Relaxed surfaces of Au3P4Ge2 (C2/c)

Miller indices refer to the conventional cell with roughly a = 21.5 Å, b = 6.1 Å, c = 6.2 Å, beta = 119.4°. A slab's termination, or an adsorbate's site, needn't be the most stable one. Unless it was free, the lattice is the bulk crystal's, which may come from another functional.

A (100) slab (6 Au, 4 Ge and 8 P atoms), relaxed in RPBE with the first 10 atoms held:
18
Lattice="6.2353 0 0 0 6.2012 0 0 0 21.5151" pbc="T T F"
Ge 5.863 2.385 5.764
Ge 2.745 3.816 5.764
Au 1.956 1.46 6.308
Au 5.073 4.741 6.308
P 4.277 0.861 6.81
P 1.159 5.34 6.81
P 4.545 0.79 9.009
P 1.427 5.411 9.009
Au 0.615 1.488 9.448
Au 3.733 4.713 9.448
Ge 2.953 2.35 9.97
Ge 6.071 3.851 9.97
P 3.211 2.237 12.37
P 0.093 3.964 12.37
Au 5.619 1.51 12.725
Au 2.501 4.692 12.725
P 1.748 0.811 13.284
P 4.866 5.39 13.284

A (100) slab with H added as an adsorbate (6 Au, 4 Ge, 1 H and 8 P atoms), relaxed in RPBE with the first 8 atoms held:
19
Lattice="0 6.2012 0 -6.2353 0 0 0 0 21.5151" pbc="T T F"
P -4.476 0.81 5.745
P -1.358 5.391 5.745
Au -0.604 1.51 6.305
Au -3.721 4.691 6.305
P -3.012 2.237 6.658
P -6.13 3.964 6.658
Ge -3.277 2.345 9.058
Ge -0.159 3.856 9.058
Au -5.619 1.488 9.563
Au -2.501 4.709 9.571
P -1.687 0.784 10.002
P -4.805 5.417 10.014
P -1.975 0.79 12.21
P -5.043 5.341 12.226
Au -4.277 1.473 12.676
Au -1.144 4.696 12.681
Ge -0.382 2.317 13.174
Ge -3.474 3.817 13.273
H -0.682 2.046 14.695

A (100) slab with H added as an adsorbate (6 Au, 4 Ge, 1 H and 8 P atoms), relaxed in RPBE with the first 10 atoms held:
19
Lattice="0 6.2012 0 -6.2353 0 0 0 0 21.5151" pbc="T T F"
Ge -0.372 2.385 5.764
Ge -3.49 3.816 5.764
Au -4.28 1.46 6.308
Au -1.162 4.741 6.308
P -1.959 0.861 6.81
P -5.076 5.34 6.81
P -1.69 0.79 9.009
P -4.808 5.411 9.009
Au -5.62 1.488 9.448
Au -2.503 4.713 9.448
Ge -0.167 3.845 9.925
Ge -3.283 2.349 9.959
P -6.046 3.904 12.337
P -3.012 2.231 12.381
Au -0.548 1.548 12.74
Au -3.725 4.683 12.733
P -1.349 5.415 12.997
P -4.429 0.833 13.341
H -1.193 5.252 14.408

A (100) slab with Cl added as an adsorbate (6 Au, 1 Cl, 4 Ge and 8 P atoms), relaxed in RPBE with the first 8 atoms held:
19
Lattice="0 6.2012 0 -6.2353 0 0 0 0 21.5151" pbc="T T F"
P -4.476 0.81 5.745
P -1.358 5.391 5.745
Au -0.604 1.51 6.305
Au -3.721 4.691 6.305
P -3.012 2.237 6.658
P -6.13 3.964 6.658
Ge -3.277 2.345 9.058
Ge -0.159 3.856 9.058
Au -5.617 1.495 9.577
Au -2.498 4.711 9.569
P -1.687 0.787 10.01
P -4.8 5.414 10.005
P -1.93 0.862 12.219
P -5.1 5.422 12.208
Au -4.266 1.498 12.688
Au -1.147 4.739 12.678
Ge -3.482 3.872 13.134
Ge -0.352 2.391 13.275
Cl -3.864 4.256 15.306

A (100) slab with Cl added as an adsorbate (6 Au, 1 Cl, 4 Ge and 8 P atoms), relaxed in RPBE with the first 10 atoms held:
19
Lattice="0 6.2012 0 -6.2353 0 0 0 0 21.5151" pbc="T T F"
Ge -0.372 2.385 5.764
Ge -3.49 3.816 5.764
Au -4.28 1.46 6.308
Au -1.162 4.741 6.308
P -1.959 0.861 6.81
P -5.076 5.34 6.81
P -1.69 0.79 9.009
P -4.808 5.411 9.009
Au -5.62 1.488 9.448
Au -2.503 4.713 9.448
Ge -3.289 2.353 9.93
Ge -0.162 3.857 9.949
P -2.894 2.338 12.338
P -6.095 4.016 12.356
Au -0.572 1.556 12.722
Au -3.632 4.705 12.73
P -4.425 0.84 13.071
P -1.274 5.404 13.332
Cl -4.235 1.075 15.142

A (100) slab (6 Au, 4 Ge and 8 P atoms), relaxed in RPBE with the first 8 atoms held:
18
Lattice="0 6.2012 0 -6.2353 0 0 0 0 21.5151" pbc="T T F"
P -4.476 0.81 5.745
P -1.358 5.391 5.745
Au -0.604 1.51 6.305
Au -3.721 4.691 6.305
P -3.012 2.237 6.658
P -6.13 3.964 6.658
Ge -3.277 2.345 9.058
Ge -0.159 3.856 9.058
Au -5.618 1.506 9.566
Au -2.501 4.701 9.649
P -1.683 0.801 10.025
P -4.815 5.442 10.026
P -1.895 0.913 12.238
P -5.097 5.473 12.242
Ge -3.383 3.835 12.442
Au -4.288 1.534 12.621
Au -1.098 4.767 12.648
Ge -0.36 2.431 13.361

A (100) slab with H added as an adsorbate (6 Au, 4 Ge, 1 H and 8 P atoms), relaxed in RPBE with the first 8 atoms held:
19
Lattice="0 6.2012 0 -6.2353 0 0 0 0 21.5151" pbc="T T F"
P -4.476 0.81 5.745
P -1.358 5.391 5.745
Au -0.604 1.51 6.305
Au -3.721 4.691 6.305
P -3.012 2.237 6.658
P -6.13 3.964 6.658
Ge -3.277 2.345 9.058
Ge -0.159 3.856 9.058
Au -5.616 1.497 9.561
Au -2.503 4.688 9.659
P -1.669 0.783 10.019
P -4.823 5.443 10.041
P -1.878 0.786 12.236
P -5.036 5.407 12.269
Ge -3.327 3.769 12.365
Au -4.218 1.461 12.611
Au -1.053 4.694 12.686
Ge -0.3 2.323 13.216
H -0.581 2.003 14.731
